Relaxed point defects in BN (P63/mmc)

Each is one defect in a periodic cell, named by the atoms that it adds and removes. Nearby atoms may have rearranged, and its site needn't be the most stable one. Unless it was free, the lattice is the bulk crystal's, which may come from another functional.

Be in place of one B atom (B99BeN100, charge -1), relaxed in r2SCAN+rVV10:
200
Lattice="12.503 0 0 6.2515 10.8279 0 0 0 13.0517" pbc="T T T"
N 1.333 0.657 1.629
N 3.78 0.699 1.63
N 6.25 0.702 1.63
N 8.721 0.7 1.629
N 11.168 0.657 1.625
B 2.515 1.409 1.63
B 5.008 1.426 1.63
B 7.492 1.426 1.63
B 9.986 1.409 1.628
Be 12.501 1.427 1.627
N 2.504 2.873 1.629
N 5.003 2.872 1.63
N 7.498 2.872 1.629
N 9.997 2.873 1.628
N 12.502 2.968 1.627
B 3.743 3.589 1.63
B 6.25 3.592 1.63
B 8.757 3.589 1.629
B 11.259 3.615 1.628
B 13.744 3.615 1.628
N 3.752 5.038 1.629
N 6.251 5.036 1.629
N 8.748 5.038 1.628
N 11.241 5.065 1.628
N 13.762 5.065 1.629
B 5 5.758 1.629
B 7.501 5.758 1.629
B 9.998 5.766 1.628
B 12.502 5.766 1.628
B 15.006 5.766 1.629
N 5 7.199 1.628
N 7.501 7.199 1.628
N 10.004 7.203 1.628
N 12.502 7.209 1.628
N 15 7.203 1.629
B 6.25 7.931 1.628
B 8.756 7.917 1.628
B 11.253 7.924 1.629
B 13.751 7.924 1.629
B 16.248 7.917 1.629
N 8.771 9.344 1.629
N 16.233 9.344 1.629
N 6.25 9.363 1.628
N 11.258 9.364 1.629
N 13.746 9.364 1.629
B 7.524 10.085 1.629
B 10.008 10.085 1.629
B 12.502 10.087 1.629
B 14.995 10.085 1.629
B 17.48 10.085 1.628
B 1.248 0.72 4.867
B 3.748 0.72 4.884
B 6.25 0.72 4.889
B 8.752 0.72 4.884
B 11.252 0.72 4.867
N 2.499 1.441 4.886
N 5 1.441 4.893
N 7.5 1.441 4.893
N 10.001 1.441 4.886
N 12.502 1.441 4.875
B 2.498 2.884 4.879
B 4.999 2.885 4.889
B 7.501 2.885 4.889
B 10.002 2.884 4.879
B 12.502 2.884 4.867
N 3.75 3.607 4.892
N 6.25 3.607 4.895
N 8.75 3.607 4.892
N 11.251 3.607 4.885
N 13.752 3.607 4.886
B 8.751 5.05 4.888
B 11.251 5.049 4.883
B 13.752 5.049 4.883
B 3.75 5.05 4.888
B 6.25 5.05 4.891
N 5 5.772 4.895
N 7.5 5.772 4.895
N 10.001 5.772 4.892
N 12.502 5.772 4.89
N 15.003 5.772 4.892
B 5 7.216 4.888
B 7.5 7.216 4.888
B 10 7.216 4.888
B 12.502 7.215 4.887
B 15.003 7.216 4.888
N 6.25 7.937 4.892
N 8.75 7.938 4.892
N 11.251 7.938 4.893
N 13.752 7.938 4.893
N 16.253 7.938 4.893
B 6.25 9.383 4.88
B 8.75 9.382 4.883
B 11.251 9.382 4.888
B 13.752 9.382 4.888
B 16.254 9.382 4.884
N 7.5 10.103 4.886
N 10.001 10.104 4.891
N 12.502 10.104 4.894
N 15.002 10.103 4.891
N 17.503 10.103 4.887
N 1.251 0.722 8.155
N 3.752 0.722 8.155
N 6.252 0.722 8.154
N 8.753 0.722 8.154
N 11.253 0.722 8.155
B 2.501 1.444 8.155
B 5.002 1.444 8.155
B 7.503 1.444 8.155
B 10.003 1.444 8.155
B 12.504 1.444 8.155
N 2.501 2.888 8.154
N 5.002 2.888 8.155
N 7.503 2.888 8.155
N 10.003 2.888 8.154
N 12.504 2.888 8.154
B 3.751 3.609 8.155
B 6.252 3.609 8.155
B 8.753 3.609 8.155
B 11.253 3.609 8.154
B 13.754 3.609 8.154
N 3.751 5.053 8.154
N 6.252 5.053 8.155
N 8.753 5.053 8.154
N 11.253 5.053 8.153
N 13.754 5.053 8.153
B 5.002 5.775 8.155
B 7.503 5.775 8.155
B 10.003 5.775 8.154
B 12.504 5.775 8.153
B 15.004 5.775 8.154
N 5.002 7.219 8.155
N 7.503 7.219 8.155
N 10.003 7.219 8.153
N 12.504 7.219 8.153
N 15.004 7.219 8.153
B 6.252 7.941 8.155
B 8.753 7.941 8.154
B 11.253 7.941 8.153
B 13.754 7.941 8.153
B 16.254 7.941 8.154
N 6.252 9.385 8.155
N 8.753 9.384 8.154
N 11.253 9.384 8.153
N 13.754 9.384 8.153
N 16.254 9.384 8.154
B 7.502 10.107 8.155
B 10.003 10.106 8.154
B 12.504 10.106 8.154
B 15.004 10.106 8.154
B 17.505 10.107 8.155
B 1.248 0.72 11.448
B 3.748 0.72 11.433
B 6.25 0.72 11.428
B 8.752 0.72 11.433
B 11.252 0.72 11.448
N 2.5 1.442 11.43
N 5 1.442 11.425
N 7.5 1.442 11.424
N 10.001 1.442 11.43
N 12.502 1.441 11.44
B 2.498 2.885 11.437
B 4.999 2.885 11.429
B 7.501 2.885 11.429
B 10.002 2.885 11.436
B 12.502 2.884 11.448
N 3.75 3.607 11.425
N 6.25 3.607 11.423
N 8.75 3.607 11.425
N 11.251 3.607 11.429
N 13.752 3.607 11.43
B 11.252 5.049 11.432
B 13.752 5.049 11.432
B 3.75 5.05 11.429
B 6.25 5.051 11.427
B 8.751 5.05 11.428
N 5 5.772 11.422
N 7.5 5.772 11.422
N 10.001 5.773 11.424
N 12.502 5.773 11.425
N 15.003 5.773 11.424
B 5 7.216 11.428
B 7.5 7.216 11.428
B 10.001 7.216 11.427
B 12.502 7.216 11.427
B 15.003 7.216 11.427
N 6.25 7.938 11.424
N 8.751 7.938 11.423
N 11.251 7.938 11.423
N 13.752 7.938 11.423
N 16.253 7.938 11.423
B 6.25 9.383 11.436
B 8.75 9.383 11.432
B 11.251 9.382 11.428
B 13.753 9.382 11.428
B 16.254 9.383 11.432
N 7.5 10.103 11.429
N 10.001 10.104 11.426
N 12.502 10.104 11.424
N 15.002 10.104 11.425
N 17.503 10.103 11.429

Sn in place of one B atom (B47N48Sn, charge +1), loosely relaxed in r2SCAN+rVV10:
96
Lattice="3.7509 -6.4968 6.5259 -7.5018 0 6.5259 -5.0012 -8.6623 0" pbc="T T T"
B -2.493 -2.92 1.405
N -1.244 -3.641 1.523
B -1.246 -5.082 1.598
B 0.005 -2.918 1.589
B -1.298 -0.804 1.631
B -3.691 -9.478 1.688
B -2.416 -7.266 1.699
N -2.497 -5.806 1.696
B -3.727 -5.012 1.656
N 0.003 -1.473 1.679
N -6.461 -8.088 1.904
N -3.54 -8.092 1.938
N -5.001 -5.558 1.938
Sn -5.008 -7.251 2.819
N -0.004 -7.188 4.825
N 1.248 -5.025 4.832
B -3.753 -12.247 4.875
N -5.004 -11.52 4.926
N -2.505 -11.522 4.866
B -7.517 -10.083 4.948
B -2.494 -10.088 4.922
N -8.755 -9.355 4.897
N -1.256 -9.354 4.861
B -8.772 -7.915 4.936
B -1.241 -7.916 4.896
B -0.001 -5.745 4.852
N -1.256 -5.024 4.899
B -6.26 -3.564 4.929
B -3.755 -3.567 4.941
B -1.253 -3.581 4.911
N -5.005 -2.858 4.894
N -2.503 -2.858 4.912
B -5.009 -1.411 4.86
B -5.005 -10.09 5.019
N -3.752 -9.359 5.039
N -7.514 -7.187 5.045
N -5.007 -7.188 5.013
N -2.499 -7.189 5.016
B -7.52 -5.736 5.011
B -2.495 -5.739 4.992
N -6.261 -5.016 5.044
N -3.753 -5.018 5.035
N -6.258 -9.359 5.05
B -6.308 -7.938 5.137
B -3.705 -7.939 5.123
B -5.008 -5.687 5.12
N 0.011 -10.107 7.917
N 1.232 -7.992 7.898
B -0.013 -7.247 7.939
N -9.963 -10.178 8.028
N -2.524 -10.089 7.996
B -1.253 -9.398 7.958
N -8.694 -7.978 8.038
N -1.259 -7.962 7.96
B -2.501 -7.241 8.043
N -0.05 -5.802 7.966
B -1.278 -5.078 8.045
N -6.251 -12.3 8.108
B -7.496 -11.584 8.103
B -5.003 -11.577 8.148
N -7.484 -10.143 8.09
N -4.999 -10.132 8.117
B -8.725 -9.427 8.056
B -6.243 -9.415 8.106
B -3.765 -9.388 8.059
N -6.23 -7.969 8.082
N -3.755 -7.952 8.06
B -7.469 -7.246 8.084
B -4.995 -7.236 8.113
N -7.497 -5.804 8.121
N -5.006 -5.799 8.107
N -2.515 -5.805 8.074
B -6.255 -5.077 8.125
B -3.753 -5.086 8.11
N -3.74 -3.652 8.097
N -6.247 -3.641 8.116
B -4.983 -2.943 8.076
B -3.832 -13.756 8.19
N -3.754 -12.297 8.236
B -2.528 -11.5 8.213
N -8.755 -13.687 11.339
N -7.507 -11.521 11.349
B -7.504 -10.079 11.348
N -6.256 -9.355 11.327
B -6.253 -7.911 11.327
B -3.755 -7.909 11.343
N -5.004 -7.19 11.317
N -2.504 -7.189 11.348
B -5.003 -5.747 11.337
B -7.508 -14.408 11.356
N -6.256 -13.684 11.394
B -8.755 -12.246 11.357
B -6.26 -12.241 11.388
N -5.006 -11.52 11.43
B -5.009 -10.074 11.376
N -3.757 -9.355 11.382

Sn in place of one B atom (B47N48Sn, charge -1), relaxed in r2SCAN+rVV10:
96
Lattice="3.7509 -6.4968 6.5259 -7.5018 0 6.5259 -5.0012 -8.6623 0" pbc="T T T"
Sn -4.969 -7.224 0.795
B -1.255 -5.075 1.705
N -1.245 -3.627 1.69
B -2.499 -2.903 1.745
B 0.005 -2.893 1.678
N -3.741 -3.595 1.806
N -2.52 -1.481 1.774
N 0.01 -1.459 1.822
B -3.69 -9.43 1.915
B -2.441 -7.27 1.946
N -2.494 -5.796 1.866
B -1.286 -0.752 1.914
B -3.756 -5.025 1.965
N -6.383 -8.026 2.059
N -3.599 -8.045 2.109
N -5.006 -5.64 2.117
N -2.502 -11.54 4.704
N 1.251 -5.039 4.68
B -3.754 -12.258 4.753
B -2.505 -10.098 4.85
B -8.765 -7.921 4.844
B 0.002 -5.759 4.826
B -5.011 -1.423 4.825
N -5 -11.539 4.89
B -7.507 -10.089 4.933
B -5.004 -10.093 4.935
N -8.761 -9.366 4.877
N -3.752 -9.378 4.946
N -1.254 -9.372 4.867
B -6.255 -7.923 4.936
B -3.759 -7.927 4.935
B -1.254 -7.926 4.906
N -7.515 -7.202 4.937
N -0.001 -7.202 4.854
B -7.511 -5.759 4.923
B -5.007 -5.765 4.936
B -2.503 -5.761 4.948
N -1.247 -5.038 4.915
B -6.26 -3.593 4.908
B -3.757 -3.594 4.94
B -1.252 -3.595 4.918
N -5.009 -2.866 4.906
N -2.504 -2.872 4.942
N -6.256 -9.372 4.963
N -5.007 -7.205 4.981
N -2.501 -7.205 4.955
N -6.262 -5.034 4.955
N -3.753 -5.036 4.96
B -7.489 -11.57 8.041
B -4.996 -7.225 8.022
N -5.007 -5.786 7.986
N -2.508 -5.793 7.989
B -3.752 -5.072 7.982
N -3.737 -3.634 7.988
N -6.244 -12.289 8.078
N -7.482 -10.129 8.088
N -4.994 -10.122 8.128
B -6.237 -9.402 8.089
N -6.231 -7.957 8.071
N -1.257 -7.951 8.14
N -3.752 -7.943 8.055
B -2.5 -7.231 8.055
N -7.498 -5.791 8.128
B -6.256 -5.064 8.053
B -1.266 -5.071 8.092
N -6.247 -3.624 8.095
B -4.982 -2.92 8.096
B -4.986 -11.571 8.175
N -9.96 -10.164 8.248
B -8.725 -9.412 8.206
B -3.755 -9.379 8.156
B -7.473 -7.236 8.151
B -0.009 -7.237 8.226
N -0.046 -5.795 8.243
N -3.751 -12.285 8.342
N -2.52 -10.076 8.304
B -1.252 -9.387 8.261
N -8.69 -7.969 8.288
B -3.794 -13.757 8.421
B -2.499 -11.512 8.462
N -3.757 -5.035 10.802
B -4.999 -5.754 11.046
B -7.516 -14.415 11.061
B -8.759 -12.265 11.066
N -6.264 -13.699 11.221
N -7.511 -11.536 11.202
B -3.757 -7.923 11.248
N -5.005 -7.198 11.185
N -2.508 -7.198 11.198
B -6.26 -12.256 11.268
B -7.51 -10.094 11.332
B -6.254 -7.921 11.321
N -5.014 -11.533 11.398
B -5.009 -10.089 11.385
N -6.258 -9.367 11.366
N -3.759 -9.363 11.382

Sn in place of one B atom (B47N48Sn, charge -2, atomic moments summing to 0.4 μB), relaxed in r2SCAN+rVV10:
96
Lattice="3.7509 -6.4968 6.5259 -7.5018 0 6.5259 -5.0012 -8.6623 0" pbc="T T T"
B -1.256 -4.883 1.7
N -1.245 -3.437 1.67
B -2.499 -2.712 1.724
B 0.005 -2.702 1.662
N -2.519 -1.291 1.747
N -3.742 -3.404 1.792
N 0.011 -1.271 1.796
B -3.691 -9.237 1.89
B -2.443 -7.077 1.942
N -2.493 -5.603 1.867
B -1.283 -0.561 1.872
N -6.378 -7.836 2.009
B -3.757 -4.834 1.961
N -3.601 -7.852 2.092
N -5.003 -5.456 2.111
N -2.505 -11.718 4.647
B -3.751 -12.445 4.734
N 1.256 -5.225 4.705
B -2.505 -10.284 4.805
N -1.254 -9.556 4.842
B -5.018 -1.623 4.835
N -5 -11.724 4.865
B -7.511 -10.28 4.926
B -5.004 -10.279 4.907
N -8.767 -9.56 4.885
N -6.259 -9.56 4.943
N -3.753 -9.559 4.913
B -8.772 -8.117 4.86
B -6.26 -8.112 4.949
B -3.759 -8.112 4.947
B -1.253 -8.114 4.917
N 0.001 -7.388 4.876
B -7.516 -5.956 4.933
B 0.006 -5.947 4.851
N -1.245 -5.224 4.933
B -6.264 -3.793 4.912
B -3.76 -3.787 4.948
B -1.251 -3.783 4.915
N -5.013 -3.064 4.914
N -2.505 -3.061 4.939
N -7.522 -7.397 4.956
N -5.01 -7.394 4.997
N -2.5 -7.391 4.984
B -5.01 -5.955 4.955
B -2.503 -5.949 4.973
N -6.267 -5.232 4.973
N -3.754 -5.227 4.984
Sn -1.203 -13.528 7.274
B -4.994 -7.031 8.039
N -5.006 -5.595 7.994
N -2.504 -5.599 8.001
B -3.75 -4.881 8.009
N -3.735 -3.444 8.024
N -6.24 -12.098 8.091
B -7.486 -11.378 8.069
N -7.479 -9.939 8.108
N -4.991 -9.928 8.141
B -6.234 -9.208 8.109
N -6.231 -7.765 8.087
N -1.257 -7.759 8.139
N -3.751 -7.75 8.074
B -2.5 -7.035 8.068
N -7.498 -5.602 8.129
B -6.254 -4.874 8.057
B -1.263 -4.877 8.099
N -6.247 -3.436 8.094
B -4.981 -2.731 8.109
B -4.981 -11.375 8.182
N -9.959 -9.974 8.243
B -8.724 -9.221 8.212
B -3.752 -9.184 8.168
B -7.473 -7.045 8.158
B -0.008 -7.043 8.21
N -0.041 -5.604 8.227
N -3.747 -12.092 8.332
N -2.516 -9.886 8.296
B -1.251 -9.192 8.254
N -8.691 -7.779 8.287
B -3.788 -13.561 8.396
B -2.493 -11.321 8.459
N -3.759 -5.233 10.811
B -8.759 -12.462 11.062
B -4.995 -5.952 11.075
B -2.523 -5.956 11.086
N -6.272 -13.893 11.243
N -7.509 -11.72 11.152
N -5.005 -7.393 11.214
N -2.513 -7.397 11.223
B -6.265 -12.451 11.257
B -7.51 -10.287 11.297
B -6.253 -8.115 11.333
B -3.76 -8.125 11.26
N -5.018 -11.73 11.396
B -5.013 -10.288 11.378
N -6.259 -9.558 11.356
N -3.763 -9.563 11.382

Sn in place of one B atom (B47N48Sn, atomic moments summing to 0.7 μB), relaxed in r2SCAN+rVV10:
96
Lattice="3.7509 -6.4968 6.5259 -7.5018 0 6.5259 -5.0012 -8.6623 0" pbc="T T T"
B -1.307 -0.793 1.203
N -0.011 -1.484 1.375
N -3.76 -3.626 1.545
B -2.515 -2.933 1.474
B -0.012 -2.924 1.515
N -3.613 -8.078 1.629
N -1.262 -3.65 1.557
B -2.457 -7.276 1.657
N -2.513 -5.817 1.746
B -3.761 -5.051 1.743
B -1.266 -5.093 1.666
N -5.036 -5.62 1.937
Sn -5.224 -7.473 2.606
N 0.008 -7.174 4.817
B 0.009 -5.729 4.828
N 1.257 -5.005 4.797
B -3.741 -12.226 4.857
N -4.991 -11.5 4.918
N -2.491 -11.503 4.867
B -2.488 -10.063 4.938
N -8.74 -9.338 4.928
N -1.241 -9.339 4.887
B -1.237 -7.897 4.908
N -1.243 -5.006 4.889
B -6.241 -3.563 4.932
B -1.241 -3.562 4.91
N -4.99 -2.844 4.907
N -2.49 -2.84 4.931
B -4.992 -1.398 4.877
B -7.495 -10.061 4.986
B -4.991 -10.065 5.047
B -8.745 -7.895 4.968
N -2.488 -7.172 5.038
B -7.494 -5.726 5.038
B -2.487 -5.725 5.003
B -3.741 -3.56 4.959
N -6.242 -9.341 5.116
N -3.74 -9.336 5.064
N -7.492 -7.173 5.091
N -6.24 -5.006 5.07
N -3.738 -5.003 5.066
B -6.251 -7.9 5.202
B -3.722 -7.899 5.181
B -4.988 -5.709 5.183
N -4.982 -7.164 5.303
N -2.643 -14.534 7.588
B -3.823 -13.768 7.812
N 1.211 -8.007 7.852
B -0.029 -7.261 7.939
N -0.064 -5.816 7.923
N -3.762 -12.317 8.046
N -9.968 -10.192 7.993
B -11.207 -9.473 7.977
N -6.261 -12.314 8.133
B -5.008 -11.593 8.122
N -2.533 -10.097 8.059
B -8.738 -9.436 8.096
B -3.774 -9.4 8.141
B -1.266 -9.408 8.073
N -8.711 -7.989 8.116
N -1.272 -7.971 8.072
B -1.286 -5.093 8.091
N -6.262 -3.646 8.133
B -4.994 -2.952 8.097
B -7.505 -11.595 8.163
B -2.529 -11.528 8.164
N -7.495 -10.154 8.167
N -5.009 -10.147 8.18
B -6.252 -9.426 8.2
N -6.245 -7.981 8.221
N -3.767 -7.964 8.199
B -7.486 -7.257 8.191
B -2.515 -7.252 8.158
B -5.01 -7.247 8.234
N -7.51 -5.812 8.207
N -5.018 -5.806 8.235
N -2.524 -5.815 8.184
B -6.268 -5.085 8.204
B -3.766 -5.096 8.213
N -3.75 -3.662 8.173
N -8.741 -13.67 11.324
N -6.241 -9.343 11.336
B -6.242 -7.898 11.316
B -3.74 -7.897 11.333
N -4.991 -7.177 11.299
B -4.989 -5.729 11.33
B -7.494 -14.391 11.368
N -6.239 -13.671 11.418
B -8.742 -12.23 11.366
B -6.242 -12.228 11.413
N -7.491 -11.506 11.378
N -4.988 -11.507 11.443
B -7.491 -10.064 11.372
B -4.99 -10.064 11.378
N -3.739 -9.344 11.369
N -2.489 -7.175 11.356

Sn in place of one B atom (B47N48Sn, charge -3), relaxed in r2SCAN+rVV10:
96
Lattice="3.7509 -6.4968 6.5259 -7.5018 0 6.5259 -5.0012 -8.6623 0" pbc="T T T"
N -3.61 -7.726 1.259
B -1.295 -0.442 1.262
B -3.698 -9.119 1.368
B -2.455 -6.957 1.439
B -3.763 -4.733 1.417
N 0.001 -1.154 1.389
N -2.499 -5.488 1.518
B -2.505 -2.597 1.507
B -1.26 -4.764 1.619
N -1.25 -3.319 1.576
B -0.002 -2.581 1.552
Sn -5.086 -7.02 2.529
B -3.755 -12.567 4.816
N -2.506 -11.833 4.798
N -0.008 -7.509 4.832
B -0.005 -6.068 4.823
N 1.242 -5.342 4.764
N -5.005 -11.833 4.885
B -2.509 -10.398 4.888
N -1.255 -9.67 4.855
B -8.738 -8.219 4.949
B -1.261 -8.231 4.902
N -1.258 -5.34 4.897
B -1.251 -3.901 4.916
B -4.996 -1.724 4.934
B -7.492 -10.39 5
B -5.001 -10.401 5.016
N -8.743 -9.661 4.951
N -3.754 -9.665 5.034
N -2.51 -7.503 5.049
B -2.503 -6.064 5.047
N -4.997 -3.164 5.017
N -2.499 -3.168 4.971
N -6.245 -9.664 5.097
N -7.488 -7.497 5.099
B -7.494 -6.058 5.083
B -6.249 -3.896 5.052
B -3.747 -3.897 5.058
B -6.234 -8.229 5.242
B -3.762 -8.234 5.207
N -6.25 -5.325 5.205
N -3.747 -5.329 5.179
B -4.998 -6.075 5.285
N -4.993 -7.508 5.496
N -2.639 -14.215 7.596
B -3.8 -13.446 7.775
N -1.258 -11.848 7.822
N -3.759 -11.983 7.93
B -2.504 -11.211 7.899
N 1.224 -7.676 7.938
N 0.003 -9.791 8.026
B -0.019 -6.93 8.003
N -0.054 -5.496 7.951
N -6.253 -11.993 8.138
B -4.993 -11.261 8.095
N -9.967 -9.858 8.052
N -2.525 -9.778 8.056
B -8.732 -9.104 8.141
B -1.259 -9.083 8.072
N -8.704 -7.665 8.13
N -1.264 -7.649 8.133
B -1.275 -4.766 8.1
B -7.496 -11.265 8.192
N -7.489 -9.832 8.22
N -5 -9.822 8.208
B -3.762 -9.072 8.191
B -7.48 -6.928 8.241
B -2.509 -6.927 8.216
N -7.505 -5.487 8.232
N -2.516 -5.492 8.209
B -6.26 -4.754 8.236
B -3.76 -4.767 8.233
N -6.255 -3.318 8.165
N -3.745 -3.334 8.199
B -4.99 -2.615 8.15
B -6.244 -9.093 8.255
N -6.241 -7.657 8.314
N -3.756 -7.643 8.294
B -5.003 -6.918 8.294
N -5.012 -5.481 8.267
B -7.498 -14.715 11.348
B -8.754 -12.562 11.323
N -7.497 -11.836 11.317
B -7.504 -10.397 11.342
B -6.255 -8.231 11.344
N -5.002 -7.504 11.343
B -5.001 -6.06 11.311
N -3.747 -5.336 11.279
N -6.236 -13.997 11.357
B -6.245 -12.557 11.369
N -4.991 -11.835 11.447
B -4.997 -10.394 11.413
N -6.25 -9.673 11.358
B -3.749 -8.224 11.392
N -2.494 -7.498 11.391
N -3.746 -9.667 11.453

Cd in place of one B atom (B47CdN48, charge -1), loosely relaxed in r2SCAN+rVV10:
96
Lattice="3.7509 -6.4968 6.5259 -7.5018 0 6.5259 -5.0012 -8.6623 0" pbc="T T T"
B -1.257 -0.75 1.368
N -4.989 -5.649 1.548
N -3.717 -3.608 1.538
N -2.497 -1.493 1.495
N 0.027 -1.474 1.517
B -3.675 -9.441 1.616
B -3.741 -5.058 1.593
B -1.239 -5.09 1.643
N -1.223 -3.643 1.586
B -2.476 -2.915 1.55
B 0.023 -2.905 1.57
B -2.443 -7.287 1.713
N -2.475 -5.812 1.696
N -3.545 -8.099 1.917
Cd -5.263 -7.299 2.826
N 1.226 -5.018 4.839
B -3.771 -12.24 4.874
N -5.025 -11.516 4.902
N -2.523 -11.515 4.873
B -7.532 -10.076 4.94
B -2.52 -10.078 4.93
N -8.776 -9.35 4.911
N -1.273 -9.35 4.893
B -8.785 -7.908 4.949
B -1.268 -7.909 4.92
N -0.023 -7.186 4.86
B -0.02 -5.741 4.866
N -1.274 -5.019 4.902
B -6.277 -3.571 4.925
B -3.776 -3.573 4.931
B -1.273 -3.576 4.899
N -5.025 -2.855 4.901
N -2.525 -2.854 4.909
B -5.028 -1.409 4.889
B -5.022 -10.081 4.991
N -6.277 -9.356 5.029
N -3.773 -9.354 5.03
N -7.53 -7.184 5.033
N -2.519 -7.185 5.024
B -7.533 -5.737 4.998
B -2.519 -5.74 4.978
N -6.277 -5.018 5.022
N -3.773 -5.018 5.015
B -6.299 -7.921 5.122
B -3.75 -7.921 5.092
N -5.027 -7.186 5.135
B -5.024 -5.718 5.093
N -2.599 -14.535 7.668
B -3.754 -13.773 7.853
N -3.738 -12.295 7.956
B -2.472 -11.533 7.989
N -9.935 -10.185 8.004
N -2.502 -10.082 8.018
N -0.021 -5.807 8.02
N -6.229 -12.305 8.12
B -7.47 -11.588 8.131
B -4.969 -11.586 8.073
N -7.457 -10.148 8.116
N -4.976 -10.134 8.13
B -8.706 -9.429 8.067
B -6.217 -9.418 8.145
B -3.737 -9.392 8.111
B -1.228 -9.404 8.069
N -8.675 -7.985 8.065
N -1.237 -7.962 8.118
B -7.459 -7.252 8.131
B 0.016 -7.249 8.05
B -1.242 -5.085 8.118
N -3.716 -3.657 8.137
N -6.226 -3.642 8.132
B -4.962 -2.94 8.085
N -6.211 -7.971 8.154
N -3.732 -7.953 8.179
B -4.975 -7.24 8.193
B -2.477 -7.244 8.167
N -7.474 -5.807 8.169
N -4.985 -5.801 8.185
N -2.49 -5.805 8.184
B -6.235 -5.077 8.172
B -3.731 -5.089 8.183
N -5.023 -7.188 11.347
B -7.531 -14.401 11.404
N -8.774 -13.681 11.357
N -6.275 -13.682 11.427
B -8.774 -12.243 11.398
B -6.278 -12.239 11.423
N -7.523 -11.516 11.387
N -5.024 -11.517 11.441
B -7.524 -10.075 11.39
B -5.025 -10.072 11.399
N -6.273 -9.352 11.367
N -3.773 -9.352 11.395
B -6.272 -7.907 11.365
B -3.775 -7.905 11.379
N -2.523 -7.185 11.39
B -5.02 -5.74 11.391

Cd in place of one B atom (B47CdN48, charge +1, atomic moments summing to 1.6 μB), loosely relaxed in r2SCAN+rVV10:
96
Lattice="3.7509 -6.4968 6.5259 -7.5018 0 6.5259 -5.0012 -8.6623 0" pbc="T T T"
N 0.01 -1.482 1.431
B -1.247 -0.778 1.4
N -3.616 -8.038 1.476
N -2.48 -5.79 1.478
N -4.999 -5.652 1.538
B -3.716 -5.052 1.463
N -3.742 -3.612 1.493
N -1.24 -3.632 1.536
B -2.487 -2.911 1.497
B 0.012 -2.921 1.53
N -2.507 -1.475 1.461
B -1.231 -5.071 1.553
Cd -5.015 -7.293 2.97
N 1.24 -5.03 4.839
B -3.759 -12.251 4.875
N -5.011 -11.527 4.924
N -2.509 -11.527 4.872
B -2.502 -10.091 4.939
N -8.761 -9.362 4.91
N -1.26 -9.362 4.899
B -8.771 -7.921 4.932
B -1.25 -7.922 4.936
N -0.009 -7.197 4.863
B -0.008 -5.753 4.871
N -1.261 -5.031 4.922
B -6.264 -3.579 4.929
B -1.261 -3.587 4.923
N -5.01 -2.866 4.908
N -2.511 -2.865 4.931
B -5.013 -1.421 4.87
B -7.519 -10.088 4.961
B -5.011 -10.095 5.029
N -7.516 -7.196 5.047
B -7.52 -5.747 5.004
B -2.502 -5.747 5.025
N -6.263 -5.028 5.044
B -3.761 -3.58 4.96
N -6.263 -9.365 5.065
N -3.758 -9.366 5.057
N -2.504 -7.196 5.058
N -3.759 -5.028 5.061
B -6.296 -7.936 5.176
B -3.725 -7.937 5.178
N -5.01 -7.197 5.188
B -5.012 -5.714 5.162
N -2.612 -14.523 7.957
B -3.785 -13.72 7.968
N -3.762 -12.282 8.018
B -2.529 -11.54 8.01
N -9.977 -10.149 8.046
B -11.233 -9.451 7.957
B -9.953 -7.227 7.99
B -0.002 -7.241 8.049
N -0.019 -5.798 8.042
B -5.008 -11.563 8.117
N -2.506 -10.101 8.074
B -8.735 -9.412 8.1
B -1.246 -9.394 8.073
N -8.719 -7.967 8.074
N -1.249 -7.957 8.116
B -1.257 -5.069 8.132
N -6.241 -3.634 8.132
B -4.987 -2.924 8.127
N -6.251 -12.291 8.152
B -7.497 -11.571 8.174
N -7.492 -10.129 8.166
N -5 -10.123 8.17
B -6.247 -9.404 8.189
B -3.756 -9.394 8.155
N -6.238 -7.96 8.193
N -3.747 -7.955 8.191
B -7.481 -7.236 8.153
B -4.992 -7.234 8.22
B -2.495 -7.235 8.175
N -7.49 -5.796 8.151
N -4.996 -5.794 8.206
N -2.499 -5.796 8.186
B -6.244 -5.073 8.179
B -3.744 -5.076 8.205
N -3.741 -3.637 8.182
N -8.761 -13.693 11.328
N -5.01 -7.197 11.34
B -5.008 -5.752 11.344
B -7.514 -14.415 11.355
N -6.26 -13.694 11.389
B -8.76 -12.254 11.36
B -6.262 -12.25 11.385
N -7.51 -11.528 11.365
N -5.009 -11.529 11.418
B -7.509 -10.086 11.375
B -5.011 -10.083 11.38
N -6.26 -9.363 11.356
N -3.759 -9.363 11.38
B -6.259 -7.919 11.356
B -3.76 -7.918 11.351
N -2.509 -7.197 11.358
